Relaxed structures: Fm-3m Au(111) on P-3m1 SrMg2Bi2(0001)

3 cells of Au(111) on 1 of SrMg2Bi2(0001), with [11-2] along [11-20]; the film is strained by −4.8% and −4.8% in the plane and +6.3% along its normal. The learned potential PET-MAD placed the film on the substrate, for up to three pairs of terminations. DFT then relaxed up to 6 Å on each side of the interface, with the rest of the substrate held and the rest of the film rigid, and the same atoms of each slab alone.

The interface (Au15Bi6Mg6Sr3), relaxed in r2SCAN+rVV10:
30
Lattice="4.7958 0 0 -2.3979 4.1533 0 0 0 48" pbc="T T F"
Mg 2.395 1.388 6.986
Bi 0 2.771 7.557
Sr 0.004 0.002 9.686
Bi 2.398 1.384 11.716
Mg 0 2.769 12.677
Mg 2.398 1.384 14.666
Bi 0 2.769 15.627
Sr 0 0 17.641
Bi 2.398 1.384 19.655
Mg 0 2.769 20.615
Mg 2.398 1.384 22.605
Bi 0 2.769 23.566
Sr 2.391 4.147 25.563
Bi 2.385 1.36 27.535
Mg -0.006 2.727 28.517
Au 2.413 2.529 30.235
Au 0.015 1.131 30.87
Au 0.014 3.899 30.941
Au 1.692 3.897 33.341
Au 1.685 1.144 33.373
Au -0.726 2.519 33.392
Au 3.318 1.147 35.894
Au 0.92 2.531 35.894
Au -1.478 3.916 35.894
Au 0.123 1.141 38.434
Au 2.52 2.525 38.434
Au 0.123 3.91 38.434
Au 1.723 1.142 41.038
Au -0.675 2.526 41.038
Au 1.723 3.911 41.038

The strained slab of Fm-3m Au(111) alone (Au15), relaxed in r2SCAN+rVV10:
15
Lattice="4.7958 0 0 -2.3979 4.1533 0 0 0 24" pbc="T T F"
Au 0.011 1.077 6.877
Au 2.409 2.462 6.877
Au 0.011 3.846 6.875
Au 1.663 1.104 9.489
Au -0.735 2.489 9.488
Au 1.663 3.873 9.488
Au 3.297 1.124 12.009
Au 0.899 2.508 12.009
Au -1.499 3.893 12.009
Au 0.101 1.117 14.549
Au 2.499 2.502 14.549
Au 0.101 3.886 14.549
Au 1.702 1.119 17.153
Au -0.696 2.503 17.153
Au 1.702 3.888 17.153
